Relaxed structures: Pm-3m RuAl(110) on P-3m1 Ti2O(0001)

6 cells of RuAl(110) on 10 of Ti2O(0001), with [1-11] along [1-100]; the film is strained by +1.0% and −1.0% in the plane and +0.1% along its normal. The learned potential PET-MAD placed the film on the substrate, for up to three pairs of terminations. DFT then relaxed up to 6 Å on each side of the interface, with the rest of the substrate held and the rest of the film rigid, and the same atoms of each slab alone.

The interface (36 Al, 30 O, 36 Ru and 60 Ti atoms), relaxed in r2SCAN+rVV10:
162
Lattice="0 5.1063 0 -14.7406 0 0 0 0 40.32" pbc="T T F"
O -11.794 0.003 7.352
O -8.846 0.003 7.352
O -5.898 0.003 7.352
O -2.949 0.003 7.352
O -0.001 0.003 7.352
O -13.268 2.556 7.352
O -10.32 2.556 7.352
O -7.372 2.556 7.352
O -4.423 2.556 7.352
O -1.475 2.556 7.352
Ti -11.793 1.705 8.238
Ti -8.845 1.705 8.238
Ti -5.897 1.705 8.238
Ti -2.949 1.705 8.238
Ti -0.001 1.705 8.238
Ti -13.268 4.258 8.238
Ti -10.319 4.258 8.238
Ti -7.371 4.258 8.238
Ti -4.423 4.258 8.238
Ti -1.475 4.258 8.238
Ti -13.266 0.85 10.587
Ti -10.318 0.85 10.587
Ti -7.37 0.85 10.587
Ti -4.422 0.85 10.587
Ti -1.474 0.85 10.587
Ti -11.792 3.403 10.587
Ti -8.844 3.403 10.587
Ti -5.896 3.403 10.587
Ti -2.948 3.403 10.587
Ti 0 3.403 10.587
O -11.793 0 11.849
O -8.844 0 11.849
O -5.896 0 11.849
O -2.948 0 11.849
O 0 0 11.849
O -13.267 2.553 11.849
O -10.318 2.553 11.849
O -7.37 2.553 11.849
O -4.422 2.553 11.849
O -1.474 2.553 11.849
Ti -11.793 1.702 13.146
Ti -8.844 1.702 13.146
Ti -5.896 1.702 13.146
Ti -2.948 1.702 13.146
Ti 0 1.702 13.146
Ti -13.267 4.255 13.146
Ti -10.318 4.255 13.146
Ti -7.37 4.255 13.146
Ti -4.422 4.255 13.146
Ti -1.474 4.255 13.146
Ti -13.269 0.842 15.369
Ti -10.317 0.848 15.365
Ti -1.474 0.847 15.371
Ti -7.368 0.857 15.37
Ti -4.422 0.856 15.373
Ti -11.794 3.397 15.367
Ti -8.842 3.405 15.366
Ti -5.895 3.409 15.37
Ti -2.947 3.404 15.371
Ti 0 3.397 15.375
O -8.848 0.004 16.648
O -10.326 2.555 16.648
O -5.893 0.024 16.665
O -2.943 0.003 16.66
O -13.272 2.54 16.657
O -7.365 2.561 16.658
O -4.428 2.551 16.667
O -1.466 2.556 16.667
O -11.796 5.095 16.654
O -0.002 5.088 16.67
Ti -11.801 1.678 17.946
Ti -4.415 4.267 17.95
Ti -14.734 1.685 17.972
Ti -8.878 1.717 17.956
Ti -5.911 1.735 18.016
Ti -2.934 1.708 17.959
Ti -13.252 4.225 17.98
Ti -10.312 4.257 17.964
Ti -7.377 4.278 17.953
Ti -1.485 4.257 18.003
Ti -13.25 0.688 20.229
Ti -10.35 0.788 20.218
Ti -4.372 0.863 20.156
Ti -7.48 0.977 20.21
Ti -11.624 3.264 20.216
Ti -8.741 3.42 20.209
Ti -0.016 3.372 20.174
Ti -1.409 0.875 20.272
Ti -3.006 3.339 20.268
Ti -5.906 3.602 20.25
Ru -9.598 2.11 22.243
Ru -14.535 0.444 22.305
Ru -2.192 2.105 22.34
Ru -4.606 3.726 22.33
Ru -7.01 0.218 22.368
Ru -12.134 3.968 22.368
Al -12.025 1.385 22.612
Al -7.12 2.794 22.604
Al -9.571 4.654 22.617
Al -2.204 4.653 22.62
Al -4.651 1.215 22.747
Al -14.484 2.96 22.75
Ru -10.797 0.415 24.608
Al -8.347 1.221 24.583
Al -0.968 1.259 24.614
Al -3.432 2.928 24.617
Al -10.794 2.971 24.582
Ru -8.342 3.776 24.604
Al -5.866 4.607 24.624
Al -13.274 4.684 24.629
Ru -3.408 0.376 24.668
Ru -13.24 2.116 24.658
Ru -5.902 2.067 24.655
Ru -0.989 3.813 24.666
Ru -14.481 0.405 26.727
Ru -7.115 0.38 26.718
Al -12.011 1.249 26.748
Ru -9.57 2.094 26.71
Ru -2.199 2.093 26.727
Al -7.128 2.937 26.746
Ru -12.023 3.806 26.715
Ru -4.659 3.786 26.727
Al -9.569 4.646 26.727
Al -4.657 1.235 26.754
Al -14.483 2.956 26.756
Al -2.199 4.646 26.769
Ru -10.798 0.392 28.845
Ru -3.427 0.392 28.845
Al -8.342 1.243 28.83
Al -0.971 1.243 28.83
Ru -13.254 2.094 28.845
Ru -5.884 2.094 28.845
Al -10.799 2.945 28.83
Al -3.428 2.945 28.83
Ru -8.341 3.796 28.845
Ru -0.97 3.796 28.845
Al -13.255 4.647 28.83
Al -5.885 4.647 28.83
Ru -14.484 0.389 30.914
Ru -7.114 0.389 30.914
Al -12.028 1.241 30.949
Al -4.658 1.241 30.949
Ru -9.571 2.091 30.914
Ru -2.2 2.091 30.914
Al -14.485 2.943 30.949
Al -7.114 2.943 30.949
Ru -12.027 3.793 30.914
Ru -4.657 3.793 30.914
Al -9.571 4.645 30.949
Al -2.201 4.645 30.949
Ru -10.798 0.388 33.021
Ru -3.428 0.388 33.021
Al -8.342 1.24 32.984
Al -0.972 1.24 32.984
Ru -13.255 2.09 33.021
Ru -5.885 2.09 33.021
Al -10.799 2.942 32.984
Al -3.429 2.942 32.984
Ru -8.342 3.792 33.021
Ru -0.971 3.792 33.021
Al -13.256 4.644 32.984
Al -5.886 4.644 32.984

The strained slab of Pm-3m RuAl(110) alone (36 Al and 36 Ru atoms), relaxed in r2SCAN+rVV10:
72
Lattice="0 5.1063 0 -14.7406 0 0 0 0 24" pbc="T T F"
Ru -14.482 0.386 6.757
Ru -7.11 0.384 6.756
Al -12.025 1.235 6.78
Al -4.653 1.236 6.78
Ru -9.568 2.088 6.756
Ru -2.196 2.086 6.757
Al -14.48 2.94 6.78
Al -7.111 2.937 6.78
Ru -12.023 3.788 6.756
Ru -4.654 3.789 6.756
Al -9.566 4.641 6.78
Al -2.197 4.639 6.78
Al -8.34 1.235 8.84
Al -0.969 1.235 8.841
Al -10.796 2.937 8.841
Al -3.426 2.937 8.841
Al -13.253 4.639 8.841
Al -5.883 4.639 8.841
Ru -10.796 0.384 8.865
Ru -3.426 0.384 8.865
Ru -13.253 2.086 8.865
Ru -5.883 2.086 8.865
Ru -8.339 3.788 8.865
Ru -0.969 3.788 8.865
Ru -14.481 0.385 10.941
Ru -7.111 0.385 10.941
Ru -9.567 2.087 10.941
Ru -2.197 2.087 10.941
Ru -12.024 3.789 10.941
Ru -4.654 3.789 10.941
Al -12.024 1.236 10.951
Al -4.654 1.236 10.951
Al -14.481 2.938 10.951
Al -7.11 2.938 10.951
Al -9.567 4.64 10.951
Al -2.197 4.64 10.951
Al -8.339 1.236 13.041
Al -0.969 1.236 13.041
Al -10.796 2.938 13.041
Al -3.425 2.938 13.041
Al -13.253 4.641 13.041
Al -5.882 4.641 13.041
Ru -10.795 0.385 13.057
Ru -3.424 0.385 13.057
Ru -13.252 2.087 13.057
Ru -5.881 2.087 13.057
Ru -8.338 3.79 13.057
Ru -0.968 3.79 13.057
Ru -14.482 0.382 15.125
Ru -7.111 0.382 15.125
Ru -9.568 2.084 15.125
Ru -2.198 2.084 15.125
Ru -12.025 3.787 15.125
Ru -4.654 3.787 15.125
Al -12.025 1.234 15.16
Al -4.655 1.234 15.16
Al -14.482 2.937 15.16
Al -7.112 2.937 15.16
Al -9.569 4.639 15.16
Al -2.198 4.639 15.16
Ru -10.796 0.381 17.232
Ru -3.425 0.381 17.232
Al -8.34 1.234 17.196
Al -0.969 1.234 17.196
Ru -13.252 2.083 17.232
Ru -5.882 2.083 17.232
Al -10.796 2.936 17.196
Al -3.426 2.936 17.196
Ru -8.339 3.786 17.232
Ru -0.969 3.786 17.232
Al -13.253 4.638 17.196
Al -5.883 4.638 17.196
